Relaxed structures from a DFT study of BBB adsorbed on Si-terminated TaSi2(10-12)

They can include metastable forms and reference structures, such as a clean host or a free molecule. Learned potentials proposed many of the starting structures, and made any amorphous part.

A slab (B3Si60Ta27), relaxed in rev-vdW-DF2 with the first 45 atoms held:
90
Lattice="14.3049 0 0 -4.6427 10.6756 0 0 0 22.5" pbc="T T F"
Si 10.787 1.638 6
Si 6.519 2.264 6.038
Si -0.298 5.197 6
Si 9.74 5.822 6.038
Si 2.923 8.755 6
Si -1.344 9.381 6.038
Si 13.721 0.529 6.488
Si 2.636 4.087 6.488
Si 5.857 7.646 6.488
Ta 8.317 0.564 6.88
Si 4.068 1.101 6.86
Ta 11.538 4.123 6.88
Si 7.289 4.66 6.86
Ta 0.454 7.681 6.88
Si 10.509 8.218 6.86
Ta 0.257 3.004 7.31
Ta 3.478 6.563 7.31
Ta 6.698 10.121 7.31
Ta 1.67 0.107 7.74
Ta 4.891 3.665 7.74
Ta 8.112 7.224 7.74
Si 9.069 3.049 7.759
Si -2.015 6.607 7.759
Si 1.205 10.166 7.759
Si 12.182 1.921 8.132
Si 1.098 5.48 8.132
Si 4.319 9.038 8.132
Si 6.761 2.045 8.581
Si 2.493 2.671 8.62
Si 9.981 5.604 8.581
Si 5.714 6.229 8.62
Si -1.103 9.162 8.581
Si 8.935 9.788 8.62
Si 9.695 0.936 9.069
Si -1.389 4.494 9.069
Si 1.831 8.053 9.069
Si 0.042 1.508 9.442
Si 3.263 5.067 9.442
Si 6.483 8.625 9.442
Ta 4.291 0.971 9.461
Ta 7.512 4.53 9.461
Ta 10.733 8.088 9.461
Ta 10.536 3.411 9.891
Ta -0.548 6.97 9.891
Ta 2.672 10.528 9.891
Ta 11.937 0.504 10.298
Si 5.035 3.464 10.314
Ta 0.863 4.073 10.325
Si 8.29 7.015 10.318
Si -2.827 10.557 10.317
Ta 4.091 7.619 10.358
Si 8.215 2.308 10.687
Si 11.393 5.893 10.704
Si 0.32 9.427 10.698
Si 2.711 2.449 11.136
Si 6.005 6.033 11.14
Si 12.77 3.06 11.157
Si 1.694 6.641 11.19
Si 4.894 10.192 11.199
Si 9.146 9.58 11.273
Si 5.733 1.317 11.494
Si 8.87 4.925 11.747
Si -2.234 8.5 11.737
Ta 0.275 1.399 12.033
Ta 6.726 8.527 11.999
Ta 3.495 4.91 12.101
Si 10.397 1.889 12.214
Si -0.722 5.534 12.194
Si 2.493 9.06 12.18
Ta 3.339 0.278 12.397
Ta 6.586 3.731 12.372
Ta 9.764 7.351 12.415
Ta 11.131 4.477 12.839
Ta 0.042 8.069 12.849
Si 12.213 0.283 12.939
Ta 7.871 0.914 12.86
Si 1.043 3.897 13.008
Si 4.514 7.201 13.061
Si 7.181 6.255 13.287
Si -3.73 9.783 13.274
B 5.243 1.936 13.381
Si 3.07 2.573 13.567
Si 12.874 2.746 13.567
Si 8.935 3.271 13.64
B 5.334 5.222 13.582
Si 1.64 6.245 13.622
Si -2.215 6.897 13.647
Si 4.752 9.593 13.596
B 4.768 3.635 13.703
Si 0.94 10.491 13.719

A slab (B3Si60Ta27), relaxed in rev-vdW-DF2 with the first 45 atoms held:
90
Lattice="14.3049 0 0 -4.6427 10.6756 0 0 0 22.5" pbc="T T F"
Si 10.787 1.638 6
Si 6.519 2.264 6.038
Si -0.298 5.197 6
Si 9.74 5.822 6.038
Si 2.923 8.755 6
Si -1.344 9.381 6.038
Si 13.721 0.529 6.488
Si 2.636 4.087 6.488
Si 5.857 7.646 6.488
Ta 8.317 0.564 6.88
Si 4.068 1.101 6.86
Ta 11.538 4.123 6.88
Si 7.289 4.66 6.86
Ta 0.454 7.681 6.88
Si 10.509 8.218 6.86
Ta 0.257 3.004 7.31
Ta 3.478 6.563 7.31
Ta 6.698 10.121 7.31
Ta 1.67 0.107 7.74
Ta 4.891 3.665 7.74
Ta 8.112 7.224 7.74
Si 9.069 3.049 7.759
Si -2.015 6.607 7.759
Si 1.205 10.166 7.759
Si 12.182 1.921 8.132
Si 1.098 5.48 8.132
Si 4.319 9.038 8.132
Si 6.761 2.045 8.581
Si 2.493 2.671 8.62
Si 9.981 5.604 8.581
Si 5.714 6.229 8.62
Si -1.103 9.162 8.581
Si 8.935 9.788 8.62
Si 9.695 0.936 9.069
Si -1.389 4.494 9.069
Si 1.831 8.053 9.069
Si 0.042 1.508 9.442
Si 3.263 5.067 9.442
Si 6.483 8.625 9.442
Ta 4.291 0.971 9.461
Ta 7.512 4.53 9.461
Ta 10.733 8.088 9.461
Ta 10.536 3.411 9.891
Ta -0.548 6.97 9.891
Ta 2.672 10.528 9.891
Si 5.041 3.44 10.306
Ta 0.861 4.065 10.299
Si 8.273 7.006 10.319
Ta 4.084 7.631 10.325
Si -2.797 10.566 10.312
Ta 11.954 0.527 10.351
Si 8.175 2.329 10.706
Si 11.392 5.893 10.719
Si 0.305 9.44 10.707
Si 9.209 9.613 11.146
Si 12.763 3.096 11.187
Si 5.93 6.024 11.236
Si 1.693 6.64 11.164
Si 4.907 10.192 11.216
Si 2.704 2.451 11.253
Si 5.638 1.347 11.739
Si 8.871 4.921 11.713
Si -2.287 8.473 11.771
Ta 6.759 8.553 11.92
Ta 0.287 1.445 11.99
Ta 3.497 4.95 12.023
Si 10.377 1.956 12.146
Si -0.703 5.488 12.206
Si 2.567 9.013 12.261
Ta 3.305 0.223 12.421
Ta 6.517 3.779 12.389
Ta 9.613 7.394 12.499
Ta 7.935 0.902 12.837
Ta 11.122 4.45 12.843
Ta 0.01 8.022 12.833
Si 1.105 3.842 12.941
Si 4.341 7.341 13.027
Si 12.261 0.212 13.141
Si 4.111 2.658 13.253
Si -3.839 9.875 13.26
Si 7.305 6.046 13.404
Si 12.723 2.591 13.592
Si 8.847 3.284 13.632
Si 1.696 6.216 13.565
Si -2.253 6.837 13.63
Si 1.011 10.41 13.612
B 8.586 9.118 13.748
Si 5.224 10.024 13.774
B 5.912 8.101 14.027
B 7.609 7.866 14.11

A slab (B3Si60Ta27), relaxed in rev-vdW-DF2 with the first 45 atoms held:
90
Lattice="14.3049 0 0 -4.6427 10.6756 0 0 0 22.5" pbc="T T F"
Si 10.787 1.638 6
Si 6.519 2.264 6.038
Si -0.298 5.197 6
Si 9.74 5.822 6.038
Si 2.923 8.755 6
Si -1.344 9.381 6.038
Si 13.721 0.529 6.488
Si 2.636 4.087 6.488
Si 5.857 7.646 6.488
Ta 8.317 0.564 6.88
Si 4.068 1.101 6.86
Ta 11.538 4.123 6.88
Si 7.289 4.66 6.86
Ta 0.454 7.681 6.88
Si 10.509 8.218 6.86
Ta 0.257 3.004 7.31
Ta 3.478 6.563 7.31
Ta 6.698 10.121 7.31
Ta 1.67 0.107 7.74
Ta 4.891 3.665 7.74
Ta 8.112 7.224 7.74
Si 9.069 3.049 7.759
Si -2.015 6.607 7.759
Si 1.205 10.166 7.759
Si 12.182 1.921 8.132
Si 1.098 5.48 8.132
Si 4.319 9.038 8.132
Si 6.761 2.045 8.581
Si 2.493 2.671 8.62
Si 9.981 5.604 8.581
Si 5.714 6.229 8.62
Si -1.103 9.162 8.581
Si 8.935 9.788 8.62
Si 9.695 0.936 9.069
Si -1.389 4.494 9.069
Si 1.831 8.053 9.069
Si 0.042 1.508 9.442
Si 3.263 5.067 9.442
Si 6.483 8.625 9.442
Ta 4.291 0.971 9.461
Ta 7.512 4.53 9.461
Ta 10.733 8.088 9.461
Ta 10.536 3.411 9.891
Ta -0.548 6.97 9.891
Ta 2.672 10.528 9.891
Ta 11.95 0.497 10.296
Ta 0.852 4.063 10.288
Si 8.288 7.04 10.319
Ta 4.089 7.621 10.339
Si -2.822 10.557 10.308
Si 5.048 3.452 10.351
Si 8.177 2.303 10.712
Si 11.415 5.889 10.709
Si 0.319 9.447 10.691
Si 6.006 6.043 11.108
Si 12.774 3.068 11.168
Si 1.699 6.622 11.159
Si 4.912 10.175 11.201
Si 2.687 2.459 11.267
Si 9.151 9.574 11.26
Si 8.969 4.911 11.482
Si 5.656 1.392 11.733
Si -2.224 8.461 11.708
Ta 0.281 1.4 12.034
Ta 6.735 8.482 12.008
Ta 3.492 4.926 12.099
Si 10.415 1.901 12.178
Si -0.69 5.465 12.196
Si 2.507 9.028 12.161
Ta 3.326 0.197 12.377
Ta 9.788 7.347 12.411
Ta 6.555 3.891 12.483
Ta 7.915 0.866 12.84
Ta 0.045 8.015 12.815
Si 12.216 0.209 12.95
Si 1.091 3.826 12.927
Ta 11.109 4.465 12.856
Si 4.455 7.325 13.022
B 6.62 6.341 13.094
Si -3.725 9.764 13.25
Si 3.984 2.43 13.415
Si 12.741 2.626 13.563
Si 1.651 6.205 13.573
Si -2.18 6.875 13.628
Si 4.811 9.626 13.619
Si 1.014 10.387 13.617
B 5.277 5.502 13.699
Si 8.466 5.458 13.741
Si 8.869 3.094 13.765
B 4.751 4.051 13.941

A slab (B3Si60Ta27), relaxed in rev-vdW-DF2 with the first 45 atoms held:
90
Lattice="14.3049 0 0 -4.6427 10.6756 0 0 0 22.5" pbc="T T F"
Si 10.787 1.638 6
Si 6.519 2.264 6.038
Si -0.298 5.197 6
Si 9.74 5.822 6.038
Si 2.923 8.755 6
Si -1.344 9.381 6.038
Si 13.721 0.529 6.488
Si 2.636 4.087 6.488
Si 5.857 7.646 6.488
Ta 8.317 0.564 6.88
Si 4.068 1.101 6.86
Ta 11.538 4.123 6.88
Si 7.289 4.66 6.86
Ta 0.454 7.681 6.88
Si 10.509 8.218 6.86
Ta 0.257 3.004 7.31
Ta 3.478 6.563 7.31
Ta 6.698 10.121 7.31
Ta 1.67 0.107 7.74
Ta 4.891 3.665 7.74
Ta 8.112 7.224 7.74
Si 9.069 3.049 7.759
Si -2.015 6.607 7.759
Si 1.205 10.166 7.759
Si 12.182 1.921 8.132
Si 1.098 5.48 8.132
Si 4.319 9.038 8.132
Si 6.761 2.045 8.581
Si 2.493 2.671 8.62
Si 9.981 5.604 8.581
Si 5.714 6.229 8.62
Si -1.103 9.162 8.581
Si 8.935 9.788 8.62
Si 9.695 0.936 9.069
Si -1.389 4.494 9.069
Si 1.831 8.053 9.069
Si 0.042 1.508 9.442
Si 3.263 5.067 9.442
Si 6.483 8.625 9.442
Ta 4.291 0.971 9.461
Ta 7.512 4.53 9.461
Ta 10.733 8.088 9.461
Ta 10.536 3.411 9.891
Ta -0.548 6.97 9.891
Ta 2.672 10.528 9.891
Ta 11.945 0.511 10.325
Si 5.042 3.446 10.314
Ta 0.867 4.081 10.305
Si 8.223 6.988 10.272
Ta 4.071 7.628 10.296
Si -2.794 10.597 10.346
Si 8.188 2.329 10.694
Si 11.385 5.865 10.701
Si 0.343 9.434 10.7
Si 9.176 9.583 11.093
Si 12.791 3.06 11.192
Si 1.69 6.633 11.168
Si 4.925 10.177 11.156
Si 2.704 2.462 11.26
Si 5.909 6.019 11.261
Si -2.15 8.427 11.542
Si 5.69 1.364 11.705
Si 8.87 4.906 11.72
Ta 3.499 4.973 12.033
Ta 6.755 8.506 12.036
Ta 0.283 1.344 12.074
Si 10.384 1.947 12.178
Si -0.682 5.476 12.231
Si 2.551 9.026 12.201
Ta 9.683 7.349 12.332
Ta 3.419 0.22 12.415
Ta 6.55 3.786 12.378
Ta 7.954 0.921 12.835
Ta 11.145 4.458 12.839
Si 1.114 3.813 12.945
Si 4.371 7.424 12.938
Ta 0 8.102 12.886
Si 12.285 0.188 13.002
B 9.396 9.66 13.128
Si 4.173 2.686 13.229
Si 7.352 6.186 13.254
Si 12.688 2.555 13.614
Si 8.88 3.322 13.639
Si 1.623 6.201 13.587
Si 5.025 9.85 13.573
Si 1.123 10.447 13.635
Si -2.407 7.018 13.689
B -2 9.116 13.672
B -3.666 8.767 13.816
Si 1.407 0.075 14.138
